Relaxed structures: Pm-3m PrMg(110) on Pnma PtSi(100)

5 cells of PrMg(110) on 5 of PtSi(100), with [1-11] along [011]; the film is strained by +2.5% and −3.5% in the plane and +0.9% along its normal. The learned potential PET-MAD placed the film on the substrate, for up to three pairs of terminations. DFT then relaxed up to 6 Å on each side of the interface, with the rest of the substrate held and the rest of the film rigid, and the same atoms of each slab alone.

The interface (25 Mg, 25 Pr, 50 Pt and 50 Si atoms), relaxed in r2SCAN+rVV10:
150
Lattice="3.6061 5.9317 0 -14.4246 5.9317 0 0 0 40.32" pbc="T T F"
Si -13.532 6.442 7.126
Si -9.926 6.442 7.126
Si -6.319 6.442 7.126
Si -2.713 6.442 7.126
Si 0.893 6.442 7.126
Pt -0.911 1.81 7.941
Pt -11.729 7.742 7.941
Pt -8.123 7.742 7.941
Pt -4.517 7.742 7.941
Pt -0.911 7.742 7.941
Pt -9.924 4.213 8.048
Pt -6.318 4.213 8.048
Pt -2.712 4.213 8.048
Pt 0.895 4.213 8.048
Pt -9.924 10.145 8.048
Si -11.725 5.472 8.89
Si -8.119 5.472 8.89
Si -4.513 5.472 8.89
Si -0.907 5.472 8.89
Si 2.699 5.472 8.89
Si -2.709 2.467 9.722
Si 0.897 2.467 9.722
Si -9.921 8.399 9.722
Si -6.315 8.399 9.722
Si -2.709 8.399 9.722
Pt -0.907 1.109 10.778
Pt -11.726 7.041 10.778
Pt -8.12 7.041 10.778
Pt -4.513 7.041 10.778
Pt -0.907 7.041 10.778
Pt -9.924 4.755 10.867
Pt -6.318 4.755 10.867
Pt -2.712 4.755 10.867
Pt 0.894 4.755 10.867
Pt -9.924 10.687 10.867
Si -8.119 3.408 11.742
Si -4.513 3.408 11.742
Si -0.907 3.408 11.742
Si -11.725 9.34 11.742
Si -8.119 9.34 11.742
Si -13.523 6.422 12.608
Si -9.917 6.422 12.608
Si -6.311 6.422 12.608
Si -2.705 6.422 12.608
Si 0.902 6.422 12.608
Pt -0.901 1.819 13.575
Pt -9.917 4.113 13.632
Pt -6.311 4.113 13.632
Pt -2.705 4.113 13.632
Pt 0.901 4.113 13.632
Pt -11.72 7.751 13.575
Pt -8.114 7.751 13.575
Pt -4.508 7.751 13.575
Pt -0.901 7.751 13.575
Pt -9.917 10.044 13.632
Si -11.72 5.441 14.598
Si -8.114 5.441 14.598
Si -4.508 5.441 14.598
Si -0.902 5.441 14.598
Si 2.705 5.441 14.598
Si -2.711 2.511 15.425
Si 0.913 2.496 15.414
Si -9.9 8.444 15.428
Si -6.297 8.448 15.426
Si -2.707 8.414 15.418
Pt -0.893 1.177 16.283
Pt -11.695 7.113 16.32
Pt -8.085 7.12 16.339
Pt -0.887 7.103 16.335
Pt -9.916 4.822 16.43
Pt -6.323 4.78 16.379
Pt -2.748 4.812 16.447
Pt 0.877 4.811 16.383
Pt -4.504 7.096 16.369
Pt -9.923 10.739 16.451
Si -8.138 3.425 17.443
Si -4.52 3.426 17.445
Si -0.929 3.489 17.389
Si -11.721 9.412 17.405
Si -8.098 9.451 17.451
Si -6.302 6.411 18.175
Si 0.864 6.397 18.23
Si -9.865 6.488 18.24
Si -13.534 6.378 18.277
Si -2.79 6.37 18.317
Pt -0.932 1.777 19.026
Pt -11.723 7.717 19.105
Pt -6.361 4.014 19.154
Pt 0.911 4.064 19.186
Pt -0.98 7.629 19.163
Pt -8.044 7.797 19.166
Pt -2.77 4.066 19.299
Pt -9.862 4.21 19.277
Pt -4.571 7.668 19.264
Pt -9.938 10.036 19.371
Si -0.854 5.365 20.041
Si -7.999 5.542 19.966
Si -4.672 5.364 20.092
Si -11.753 5.518 20.061
Si 2.605 5.525 20.07
Mg -12.166 9.027 21.407
Mg -4.338 3.07 21.521
Mg -7.57 9.438 21.588
Pr -9.774 6.931 21.7
Pr -1.036 2.878 21.766
Mg -6.262 6.824 21.785
Pr -7.735 3.53 21.919
Pr -2.721 6.276 21.958
Mg 0.843 5.716 22.201
Pr -10.084 11.51 22.294
Pr -5.136 4.968 24.64
Mg -9.83 9.05 24.569
Pr -3.74 1.642 24.712
Pr 1.366 3.608 24.737
Mg -1.826 4.54 24.743
Mg -8.405 5.638 24.669
Pr -6.604 8.58 24.716
Mg -0.648 0.83 24.847
Mg -3.363 7.926 24.843
Pr -11.687 6.11 24.869
Pr -1.166 2.645 27.514
Mg -4.411 3.238 27.514
Pr -7.657 3.832 27.514
Mg 0.637 5.611 27.514
Pr -2.608 6.204 27.514
Mg -5.854 6.797 27.514
Pr -9.099 7.391 27.514
Mg -12.345 7.984 27.514
Mg -7.296 10.356 27.514
Pr -10.542 10.95 27.514
Pr 1.363 3.835 30.347
Pr -5.128 5.021 30.347
Pr -11.619 6.207 30.347
Pr -0.08 7.394 30.347
Pr -6.571 8.58 30.347
Mg -0.438 0.867 30.358
Mg -1.88 4.426 30.358
Mg -8.371 5.613 30.358
Mg -3.323 7.985 30.358
Mg -9.814 9.172 30.358
Pr -1.164 2.645 33.101
Mg -4.408 3.241 33.098
Pr -7.655 3.831 33.101
Mg 0.64 5.614 33.098
Pr -2.606 6.204 33.101
Mg -5.851 6.8 33.098
Pr -9.097 7.39 33.101
Mg -12.342 7.987 33.098
Mg -7.293 10.359 33.098
Pr -10.54 10.949 33.101

The strained slab of Pm-3m PrMg(110) alone (25 Mg and 25 Pr atoms), relaxed in r2SCAN+rVV10:
50
Lattice="3.6061 5.9317 0 -14.4246 5.9317 0 0 0 25.6" pbc="T T F"
Mg -4.485 3.169 7.164
Mg 0.566 5.529 7.164
Mg -5.925 6.716 7.162
Mg -12.417 7.911 7.164
Mg -7.367 10.286 7.164
Pr -1.24 2.567 7.457
Pr -7.731 3.754 7.458
Pr -2.677 6.131 7.456
Pr -9.169 7.319 7.456
Pr -10.612 10.875 7.457
Pr 1.287 3.757 9.982
Pr -5.205 4.944 9.982
Pr -11.695 6.13 9.982
Pr -0.155 7.315 9.981
Pr -6.646 8.501 9.981
Mg -0.516 0.791 10.113
Mg -1.959 4.35 10.111
Mg -8.45 5.537 10.111
Mg -3.4 7.908 10.113
Mg -9.892 9.095 10.112
Pr -1.238 2.571 12.808
Mg -4.483 3.164 12.808
Pr -7.729 3.757 12.808
Mg 0.565 5.536 12.808
Pr -2.68 6.13 12.808
Mg -5.926 6.723 12.808
Pr -9.171 7.316 12.808
Mg -12.417 7.909 12.808
Mg -7.368 10.282 12.808
Pr -10.614 10.875 12.808
Pr 1.291 3.76 15.641
Pr -5.2 4.946 15.641
Pr -11.691 6.133 15.641
Pr -0.152 7.319 15.641
Pr -6.643 8.505 15.641
Mg -0.51 0.792 15.651
Mg -1.952 4.351 15.651
Mg -8.443 5.538 15.651
Mg -3.395 7.91 15.651
Mg -9.886 9.097 15.651
Pr -1.236 2.57 18.395
Mg -4.48 3.167 18.392
Pr -7.727 3.756 18.395
Mg 0.568 5.539 18.392
Pr -2.678 6.129 18.395
Mg -5.923 6.726 18.392
Pr -9.169 7.316 18.395
Mg -12.414 7.912 18.392
Mg -7.365 10.284 18.392
Pr -10.612 10.874 18.395
